Relaxed structures from a DFT study of F on O's site in amorphous In-Ga oxide (In:Ga = 1:2)

They can include metastable forms and reference structures, such as a clean host or a free molecule. Learned potentials proposed many of the starting structures, and made any amorphous part.

A periodic cell (FGa48In24O107, charge +1), relaxed in r2SCAN:
180
Lattice="13.0972 0 0 0 13.0972 0 0 0 13.0972" pbc="T T T"
O 10.555 9.406 0.034
O 0.888 6.002 0.273
Ga 10.173 11.189 0.336
O 3.107 9.053 0.369
Ga 12.984 1.813 0.542
O 0.56 10.463 0.481
O 8.299 10.833 0.462
O 11.13 12.759 0.633
In 4.477 0.13 0.814
Ga 2.654 3.232 0.825
O 3.747 5.836 0.955
Ga 8.438 6.06 0.962
O 5.729 11.546 1.007
O 6.721 5.689 1.143
O 12.664 8.125 1.237
O 6.226 1.454 1.295
Ga 11.148 4.235 1.281
O 0.649 0.446 1.451
O 3.133 1.568 1.48
O 11.506 2.453 1.477
O 9.035 7.776 1.641
O 9.394 4.647 1.741
In 10.006 1.026 1.888
Ga 0.085 6.521 1.98
In 12.779 11.778 2.001
In 1.789 9.133 2.11
Ga 7.046 10.828 2.064
In 10.929 8.666 2.313
O 10.908 10.79 2.293
O 12.509 4.849 2.432
O 6.76 9.034 2.427
O 3.211 12.174 2.361
O 2.47 4.019 2.521
Ga 3.09 5.797 2.64
Ga 2.063 0.5 2.655
O 1.72 7.063 2.68
Ga 6.715 2.047 2.915
O 3.557 9.406 3.225
O 8.495 1.549 3.251
Ga 8.178 8.192 3.337
O 8.23 11.819 3.259
O 6.759 3.796 3.408
Ga 8.442 4.604 3.41
O 0.618 10.279 3.361
O 11.764 7.142 3.481
O 10.939 0.094 3.562
Ga 3.923 11.14 3.688
O 4.463 6.279 3.766
O 8.378 6.359 3.819
In 5.171 8.267 3.776
O 5.738 11.13 3.814
Ga 10.037 11.459 3.855
O 0.495 12.803 3.885
O 9.597 9.313 4.005
O 5.861 0.918 4.14
O 2.609 1.269 4.241
O 0.301 2.607 4.151
Ga 2.252 3.136 4.226
Ga 12.954 4.39 4.173
Ga 6.862 12.397 4.427
Ga 12.392 1.048 4.612
O 9.586 3.845 4.572
O 1.578 4.837 4.85
Ga 1.076 11.319 4.839
Ga 9.169 2.05 4.896
O 4.041 3.211 4.853
In 5.425 4.726 4.879
O 7.006 8.069 4.869
Ga 4.255 1.378 5.031
Ga 11.245 6.794 5.189
O 2.913 11.53 5.231
O 10.942 1.994 5.438
O 11.915 5.068 5.538
Ga 7.96 6.597 5.745
O 10.62 11.366 5.66
O 4.849 9.019 5.825
O 7.158 4.974 5.961
O 9.673 7.157 6.092
O 2.065 7.921 6.066
Ga 10.782 3.716 6.21
O 11.958 8.21 6.184
In 10.008 9.341 6.203
O 7.259 12.594 6.156
O 8.024 2.043 6.303
O 12.858 0.424 6.39
In 2.466 5.856 6.449
O 0.585 10.562 6.434
O 4.527 0.34 6.547
O 4.479 5.667 6.519
Ga 6.563 9.042 6.507
O 8.06 10.119 6.512
Ga 0.512 8.742 6.575
Ga 6.445 1.04 6.906
Ga 11.345 12.527 6.948
O 5.75 2.768 6.992
Ga 3.496 8.764 6.977
Ga 3.354 12.044 7.026
O 2.253 2.388 7.065
Ga 7.566 3.66 7.327
O 9.427 4.371 7.281
O 7.173 7.481 7.351
Ga 1.062 1.14 7.592
Ga 7.446 11.47 7.697
O 10.348 0.737 7.788
O 11.879 3.248 7.8
O 3.405 10.366 7.926
O 1.89 12.628 7.981
In 3.988 2.851 8.066
O 1.448 5.18 8.166
In 5.51 6.183 8.322
O 3.569 7.492 8.337
O 10.079 9.182 8.315
O 6.216 10.122 8.252
Ga 12.845 4.652 8.421
O 11.639 5.987 8.359
O 6.622 0.048 8.491
O 0.622 8.719 8.501
O 11.866 11.633 8.476
O 7.221 5.006 8.741
Ga 9.832 5.401 8.697
In 0.7 10.966 8.662
Ga 11.459 1.747 8.885
O 7.847 2.606 8.971
O 4.16 4.694 9.092
In 8.167 8.327 9.116
O 8.696 11.732 9.075
In 8.682 0.774 9.176
O 0.153 1.436 9.243
In 11.628 7.924 9.193
Ga 4.841 10.498 9.458
O 4.172 12.285 9.547
O 4.746 1.903 9.73
O 9.647 6.954 9.693
Ga 2.502 4.878 9.776
O 6.425 7.425 9.796
In 2.229 8.103 9.813
In 10.434 10.764 9.781
Ga 5.635 0.285 10.169
Ga 7.751 3.974 10.194
O 10.328 1.483 10.314
O 2.233 3.156 10.314
O 9.597 4.481 10.347
F 12.837 4.256 10.365
O 11.973 9.582 10.458
O 4.076 9.176 10.604
O 1.569 11.085 10.561
O 1.678 6.149 10.792
O 8.654 9.548 10.812
Ga 2.829 12.397 10.805
O 7.423 0.424 10.975
Ga 0.845 2.013 10.957
O 5.894 11.136 10.995
O 11.906 6.895 11.2
Ga 5.412 7.882 11.162
Ga 3.754 2.22 11.261
In 7.879 11.469 11.336
O 2.314 0.926 11.384
Ga 10.235 5.896 11.419
O 4.389 6.446 11.574
O 10.01 11.963 11.579
O 1.361 8.575 11.656
O 6.882 3.723 11.79
O 12.439 1.336 11.939
Ga 13.062 5.545 11.877
Ga 10.621 0.694 11.975
O 5.035 0.879 12.001
In 12.414 8.809 12.341
Ga 1.928 10.277 12.344
O 8.876 6.639 12.37
O 3.31 11.6 12.461
In 7.135 1.78 12.563
O 3.955 3.485 12.614
O 6.306 8.661 12.564
O 11.397 4.921 12.695
In 2.654 6.999 12.732
In 8.467 8.705 12.775
In 4.908 10.213 12.752
O 1.066 3.046 12.945
In 5.375 5.045 12.884
O 9.181 1.376 13.074

A periodic cell (FGa48In24O107, charge +1), relaxed in HSE06:
180
Lattice="13.0972 0 0 0 13.0972 0 0 0 13.0972" pbc="T T T"
O 10.544 9.426 0.036
O 0.893 6.005 0.258
Ga 10.161 11.2 0.332
O 3.099 9.036 0.36
Ga 12.986 1.796 0.549
O 0.544 10.442 0.452
O 8.292 10.842 0.461
O 11.119 12.756 0.642
In 4.502 0.138 0.838
Ga 2.66 3.215 0.834
O 3.744 5.838 0.935
Ga 8.439 6.076 0.965
O 5.719 11.535 1.004
O 6.733 5.662 1.107
O 12.604 8.093 1.204
O 6.243 1.454 1.298
Ga 11.151 4.242 1.278
O 0.642 0.431 1.469
O 3.134 1.551 1.483
O 11.506 2.46 1.465
O 9.024 7.791 1.643
O 9.405 4.672 1.746
In 10.02 1.033 1.893
Ga 0.083 6.532 1.967
In 12.802 11.749 1.977
In 1.851 9.123 2.113
Ga 7.034 10.834 2.079
In 10.918 8.669 2.309
O 10.939 10.791 2.314
O 12.503 4.866 2.438
O 3.226 12.178 2.365
O 2.493 4.024 2.52
O 6.76 9.043 2.454
Ga 3.102 5.804 2.617
Ga 2.067 0.49 2.662
O 1.724 7.067 2.657
Ga 6.726 2.055 2.918
O 8.508 1.57 3.243
O 3.599 9.404 3.224
Ga 8.182 8.201 3.348
O 0.68 10.29 3.318
O 8.236 11.823 3.267
O 6.756 3.802 3.407
Ga 8.435 4.611 3.404
O 11.776 7.169 3.481
O 10.921 0.115 3.582
O 4.478 6.281 3.738
Ga 3.939 11.141 3.683
O 8.339 6.361 3.808
In 5.188 8.257 3.797
O 5.749 11.165 3.798
Ga 10.048 11.467 3.857
O 0.49 12.796 3.896
O 9.599 9.317 4.002
O 5.873 0.935 4.146
O 0.303 2.607 4.144
O 2.628 1.284 4.23
Ga 2.262 3.142 4.215
Ga 12.954 4.386 4.171
Ga 6.874 12.415 4.433
Ga 12.389 1.052 4.617
O 9.565 3.859 4.58
Ga 1.089 11.309 4.823
Ga 9.172 2.062 4.894
O 4.043 3.225 4.869
In 5.417 4.743 4.874
O 1.574 4.825 4.859
O 7.013 8.075 4.884
Ga 4.267 1.395 5.042
Ga 11.257 6.81 5.18
O 2.922 11.525 5.215
O 10.942 2.025 5.437
O 11.905 5.074 5.522
Ga 7.959 6.595 5.745
O 10.618 11.36 5.665
O 4.861 9.004 5.837
O 7.136 4.982 5.963
O 9.672 7.172 6.052
O 2.061 7.899 6.102
Ga 10.764 3.739 6.208
O 11.958 8.214 6.189
In 10.001 9.34 6.204
O 7.255 12.59 6.166
O 8.016 2.049 6.29
O 12.84 0.438 6.4
O 0.6 10.548 6.413
O 4.529 0.328 6.535
O 4.474 5.723 6.497
In 2.463 5.835 6.452
Ga 6.573 9.036 6.524
O 8.063 10.118 6.53
Ga 0.511 8.735 6.589
Ga 6.454 1.032 6.919
O 5.744 2.745 7.009
Ga 3.504 8.749 6.983
Ga 3.354 12.036 7.006
Ga 11.342 12.519 6.952
O 2.273 2.362 7.104
Ga 7.555 3.659 7.321
O 9.411 4.405 7.277
O 7.189 7.478 7.36
Ga 1.062 1.127 7.597
Ga 7.448 11.469 7.708
O 10.348 0.722 7.8
O 11.842 3.271 7.82
O 3.423 10.365 7.907
O 1.883 12.609 7.955
In 4.001 2.817 8.094
O 1.433 5.164 8.155
In 5.496 6.176 8.317
O 10.071 9.175 8.318
O 6.217 10.128 8.255
Ga 12.831 4.659 8.426
O 11.636 6 8.37
O 3.576 7.507 8.362
O 6.628 0.045 8.504
O 0.619 8.734 8.509
O 11.868 11.611 8.469
In 0.702 10.966 8.648
O 7.167 4.972 8.743
Ga 9.844 5.393 8.709
Ga 11.453 1.748 8.88
O 7.879 2.603 8.958
O 4.125 4.688 9.046
In 8.165 8.313 9.127
O 8.7 11.738 9.083
In 8.684 0.771 9.193
O 0.148 1.447 9.238
In 11.608 7.928 9.204
Ga 4.837 10.502 9.448
O 4.161 12.279 9.554
O 9.639 6.948 9.691
O 4.75 1.887 9.759
Ga 2.483 4.862 9.763
O 6.413 7.427 9.781
In 2.223 8.103 9.81
In 10.429 10.762 9.775
Ga 5.633 0.257 10.194
Ga 7.739 3.959 10.186
O 10.333 1.476 10.316
O 2.228 3.156 10.346
F 12.838 4.283 10.366
O 9.576 4.494 10.354
O 11.939 9.568 10.467
O 1.558 11.078 10.544
O 4.086 9.186 10.607
O 1.69 6.155 10.774
O 8.64 9.551 10.81
Ga 2.821 12.378 10.809
O 7.426 0.424 10.988
Ga 0.847 1.993 10.96
O 5.9 11.172 10.982
O 11.892 6.901 11.199
Ga 5.414 7.885 11.154
Ga 3.753 2.201 11.281
In 7.884 11.469 11.33
O 2.314 0.911 11.372
Ga 10.226 5.902 11.426
O 4.404 6.447 11.581
O 1.356 8.566 11.643
O 10.008 11.964 11.576
O 6.878 3.697 11.78
O 12.441 1.326 11.945
Ga 13.05 5.571 11.874
Ga 10.617 0.694 11.979
O 5.03 0.86 12.021
In 12.403 8.823 12.343
Ga 1.921 10.256 12.331
O 8.889 6.665 12.383
O 6.308 8.687 12.542
O 3.296 11.568 12.45
In 7.146 1.775 12.57
O 3.965 3.468 12.63
O 11.394 4.932 12.695
In 2.655 6.989 12.713
In 4.911 10.227 12.728
In 8.469 8.722 12.776
In 5.37 5.037 12.877
O 1.077 3.015 12.97
O 9.187 1.373 13.084

A periodic cell (FGa48In24O107, charge -1), relaxed in r2SCAN:
180
Lattice="13.0972 0 0 0 13.0972 0 0 0 13.0972" pbc="T T T"
O 10.571 9.434 0.029
O 0.851 5.991 0.264
O 3.11 9.058 0.333
Ga 10.207 11.207 0.329
O 0.562 10.456 0.485
O 8.325 10.875 0.461
Ga 12.958 1.771 0.559
O 11.144 12.759 0.659
In 4.421 0.082 0.828
Ga 2.638 3.187 0.836
O 3.721 5.902 0.937
Ga 8.444 6.078 1.018
O 5.722 11.523 0.969
O 6.726 5.697 1.188
O 12.645 8.116 1.222
O 6.184 1.387 1.375
Ga 11.075 4.165 1.367
O 0.644 0.424 1.476
O 3.104 1.534 1.513
O 11.476 2.392 1.519
O 9.088 7.775 1.677
O 9.328 4.601 1.794
In 9.966 0.975 1.908
Ga 0.049 6.524 2.026
In 12.809 11.738 2.002
In 1.835 9.117 2.083
Ga 7.029 10.837 2.066
O 10.933 10.805 2.347
O 12.519 4.793 2.364
In 10.992 8.687 2.419
O 6.793 9.033 2.439
O 3.175 12.146 2.37
O 2.517 4.019 2.493
Ga 3.079 5.813 2.617
Ga 2.034 0.475 2.707
O 1.71 7.063 2.674
Ga 6.651 2.046 2.98
O 3.597 9.399 3.208
O 8.448 1.55 3.26
O 0.669 10.257 3.334
O 8.223 11.838 3.263
O 6.652 3.806 3.429
Ga 8.35 4.568 3.431
Ga 8.209 8.19 3.359
O 11.859 7.104 3.459
O 10.88 0.126 3.618
O 4.468 6.314 3.722
Ga 3.915 11.132 3.698
O 5.737 11.157 3.749
O 8.387 6.331 3.825
In 5.21 8.281 3.796
Ga 10.028 11.473 3.909
O 0.464 12.754 3.919
O 9.573 9.36 4.01
O 0.292 2.53 4.051
Ga 12.901 4.3 4.119
O 5.831 0.917 4.213
Ga 2.253 3.126 4.182
O 2.602 1.259 4.271
Ga 6.846 12.403 4.432
Ga 12.371 1.036 4.624
O 9.326 3.796 4.714
O 4.037 3.22 4.808
O 1.519 4.769 4.766
Ga 9.152 1.976 4.923
In 5.335 4.798 4.918
O 7.059 8.033 4.889
Ga 1.065 11.252 4.859
Ga 4.223 1.416 5.118
O 2.918 11.545 5.229
O 11.665 4.958 5.251
Ga 11.57 6.88 5.29
O 10.931 2.051 5.437
Ga 8.105 6.546 5.749
O 11.948 8.709 5.718
O 10.522 11.507 5.747
O 4.947 9.087 5.824
O 7.051 5.032 6.041
O 2.191 8.1 5.964
O 9.835 7.132 6.086
Ga 10.691 3.77 6.242
In 10.054 9.372 6.222
O 7.185 12.507 6.179
O 7.987 1.919 6.334
In 2.222 5.978 6.346
O 12.851 0.488 6.418
O 4.292 5.702 6.508
O 0.052 6.614 6.507
Ga 6.642 8.995 6.513
O 0.677 10.528 6.468
O 4.524 0.321 6.579
Ga 0.484 8.612 6.558
O 8.11 10.091 6.558
Ga 3.545 8.842 6.944
Ga 6.391 0.956 6.957
O 2.357 2.293 7.033
O 5.705 2.716 6.988
Ga 3.314 12.074 7.032
Ga 11.323 12.648 7.029
Ga 7.477 3.565 7.239
O 9.279 4.373 7.308
O 7.264 7.429 7.357
Ga 1.056 1.188 7.625
Ga 7.485 11.444 7.734
O 10.421 0.958 7.836
O 11.803 3.723 7.857
O 3.525 10.434 7.918
O 1.868 12.659 8.022
In 3.972 2.883 8.143
Ga 12.726 5.484 8.055
O 1.462 5.133 8.151
In 5.45 6.239 8.26
O 10.115 9.095 8.341
O 6.317 10.061 8.339
O 3.712 7.644 8.358
O 0.748 8.79 8.47
O 11.855 11.667 8.501
O 6.636 13.083 8.536
In 0.694 10.948 8.606
O 7.177 4.974 8.819
Ga 9.088 5.312 8.824
Ga 11.461 2.134 8.894
O 7.737 2.556 8.941
O 8.798 11.764 9.043
O 4.218 4.725 9.124
In 8.191 8.386 9.112
In 8.752 0.802 9.184
O 0.124 1.632 9.212
In 11.658 7.659 9.203
Ga 4.863 10.532 9.438
O 9.619 6.833 9.65
O 4.145 12.309 9.583
Ga 2.478 4.908 9.698
O 4.824 1.911 9.774
O 6.483 7.404 9.777
In 2.266 8.133 9.784
In 10.49 10.682 9.78
Ga 5.651 0.231 10.226
O 10.335 1.653 10.329
O 2.331 3.186 10.302
Ga 7.501 3.781 10.271
O 11.939 9.384 10.428
O 9.315 4.408 10.467
O 4.152 9.225 10.647
O 1.521 11.111 10.555
F 12.939 4.059 10.72
O 1.823 6.245 10.731
O 8.692 9.57 10.823
Ga 2.761 12.439 10.792
O 7.471 0.457 10.988
Ga 0.826 2.173 10.953
O 5.938 11.255 10.963
Ga 5.484 7.883 11.151
Ga 3.775 2.229 11.275
O 11.812 6.747 11.311
In 7.936 11.496 11.339
O 2.281 0.982 11.369
Ga 10.129 5.791 11.448
O 4.48 6.465 11.612
O 1.35 8.595 11.639
O 10.068 11.994 11.551
Ga 10.631 0.744 11.941
O 12.445 1.327 11.944
O 6.734 3.621 11.889
O 5.037 0.859 12.044
Ga 12.897 5.363 12.048
In 12.397 8.71 12.328
Ga 1.899 10.288 12.324
O 8.841 6.652 12.406
O 3.283 11.625 12.446
O 6.366 8.73 12.527
In 2.624 6.981 12.649
In 7.098 1.69 12.655
O 3.947 3.471 12.662
In 4.891 10.226 12.681
O 11.223 4.79 12.761
In 8.508 8.73 12.808
In 5.349 5.06 12.949
O 1.037 3.032 12.99
O 9.169 1.345 13.091

A periodic cell (FGa48In24O107, charge -1), relaxed in HSE06:
180
Lattice="13.0972 0 0 0 13.0972 0 0 0 13.0972" pbc="T T T"
O 9.175 1.338 0.002
O 0.851 5.971 0.24
O 3.135 9.031 0.309
Ga 10.196 11.224 0.295
O 8.319 10.891 0.453
Ga 12.955 1.739 0.567
O 0.61 10.373 0.556
O 11.141 12.742 0.678
In 4.437 0.084 0.84
Ga 2.639 3.173 0.84
O 3.706 5.879 0.915
Ga 8.442 6.096 1.022
O 5.715 11.517 0.967
O 12.431 7.977 1.13
O 6.735 5.67 1.16
O 6.199 1.389 1.372
Ga 11.066 4.162 1.381
O 0.635 0.392 1.491
O 3.098 1.516 1.504
O 11.479 2.391 1.521
O 9.068 7.8 1.674
O 9.329 4.626 1.804
In 9.984 0.97 1.911
Ga 0.036 6.538 2.012
In 12.826 11.7 2.015
In 1.92 9.157 2.084
Ga 7.022 10.849 2.077
O 12.491 4.82 2.383
In 10.968 8.67 2.437
O 10.968 10.781 2.382
O 3.193 12.151 2.38
O 2.522 4.023 2.489
O 6.784 9.051 2.467
Ga 3.07 5.824 2.591
O 1.712 7.101 2.595
Ga 2.038 0.465 2.71
Ga 6.669 2.053 2.974
O 3.648 9.418 3.21
O 8.467 1.561 3.251
O 0.726 10.26 3.337
O 8.239 11.841 3.271
O 6.653 3.808 3.427
Ga 8.344 4.579 3.432
Ga 8.2 8.201 3.365
O 11.923 7.16 3.502
O 10.883 0.137 3.63
O 4.462 6.319 3.695
Ga 3.942 11.15 3.709
O 5.756 11.203 3.739
O 8.366 6.34 3.813
In 5.217 8.27 3.813
Ga 10.047 11.478 3.912
O 0.473 12.757 3.934
O 9.57 9.35 4.015
O 0.295 2.547 4.072
Ga 12.904 4.317 4.129
O 5.848 0.936 4.214
O 2.625 1.283 4.25
Ga 2.258 3.142 4.178
Ga 6.872 12.426 4.437
Ga 12.377 1.044 4.637
O 9.338 3.809 4.7
O 4.033 3.239 4.831
O 1.528 4.789 4.756
Ga 9.161 1.994 4.915
In 5.324 4.817 4.907
O 7.055 8.028 4.894
Ga 1.087 11.256 4.862
Ga 4.239 1.434 5.113
O 2.935 11.556 5.227
O 11.675 4.972 5.27
Ga 11.585 6.899 5.311
O 10.931 2.067 5.445
Ga 8.1 6.548 5.744
O 11.938 8.71 5.806
O 4.957 9.091 5.824
O 10.522 11.503 5.752
O 7.045 5.029 6.017
O 2.201 8.101 5.981
O 9.828 7.137 6.066
Ga 10.686 3.786 6.244
In 10.036 9.371 6.224
O 7.186 12.514 6.187
O 7.982 1.928 6.31
In 2.225 5.983 6.348
O 12.841 0.497 6.433
O 4.297 5.756 6.481
O 0.075 6.62 6.508
Ga 6.647 8.992 6.516
O 8.1 10.099 6.548
O 0.696 10.536 6.465
O 4.526 0.331 6.57
Ga 0.502 8.624 6.58
Ga 3.559 8.846 6.948
Ga 6.398 0.954 6.966
O 5.707 2.704 6.997
Ga 3.323 12.08 7.026
Ga 11.323 12.637 7.038
O 2.361 2.284 7.074
Ga 7.472 3.563 7.219
O 9.266 4.385 7.302
O 7.26 7.426 7.356
Ga 1.056 1.181 7.641
Ga 7.489 11.446 7.736
O 10.427 0.946 7.85
O 11.784 3.739 7.869
O 3.566 10.448 7.903
Ga 12.728 5.493 8.04
O 1.871 12.65 8.014
O 1.455 5.133 8.143
In 3.986 2.853 8.154
In 5.433 6.242 8.255
O 10.069 9.094 8.34
O 3.733 7.664 8.365
O 6.335 10.06 8.351
O 0.8 8.826 8.475
O 11.856 11.645 8.503
O 6.632 13.079 8.542
In 0.699 10.957 8.606
O 7.147 4.955 8.806
Ga 9.047 5.308 8.822
Ga 11.461 2.138 8.889
O 7.746 2.548 8.924
O 8.804 11.777 9.038
O 4.2 4.713 9.075
In 8.167 8.387 9.117
In 8.757 0.803 9.192
O 0.121 1.642 9.219
In 11.598 7.633 9.178
Ga 4.872 10.534 9.438
O 9.582 6.827 9.639
O 4.138 12.299 9.609
Ga 2.475 4.898 9.683
O 4.822 1.903 9.79
O 6.47 7.4 9.769
In 2.28 8.145 9.784
In 10.479 10.67 9.771
Ga 5.646 0.22 10.237
O 10.331 1.667 10.324
O 2.331 3.195 10.332
Ga 7.475 3.76 10.254
O 11.896 9.335 10.402
O 9.274 4.415 10.465
O 4.163 9.227 10.645
O 1.502 11.11 10.569
F 12.948 4.059 10.746
O 1.89 6.272 10.697
O 8.676 9.585 10.811
Ga 2.757 12.42 10.817
O 7.471 0.457 10.992
Ga 0.83 2.167 10.967
O 5.945 11.262 10.964
Ga 5.49 7.88 11.154
Ga 3.772 2.217 11.287
O 11.781 6.702 11.288
In 7.936 11.501 11.331
O 2.281 0.974 11.358
Ga 10.098 5.779 11.447
O 10.064 12.013 11.534
O 4.508 6.459 11.631
O 1.329 8.582 11.641
Ga 10.621 0.759 11.932
O 6.723 3.591 11.874
O 12.436 1.318 11.951
O 5.035 0.844 12.054
Ga 12.844 5.345 12.078
In 12.358 8.66 12.289
Ga 1.893 10.254 12.328
O 8.851 6.675 12.418
O 6.378 8.746 12.512
O 3.27 11.596 12.456
In 2.623 6.96 12.631
In 7.106 1.684 12.656
O 3.956 3.45 12.677
In 4.898 10.228 12.672
O 11.186 4.766 12.767
In 8.518 8.749 12.796
In 5.345 5.045 12.948
O 1.038 2.993 13.008
O 10.559 9.477 13.068
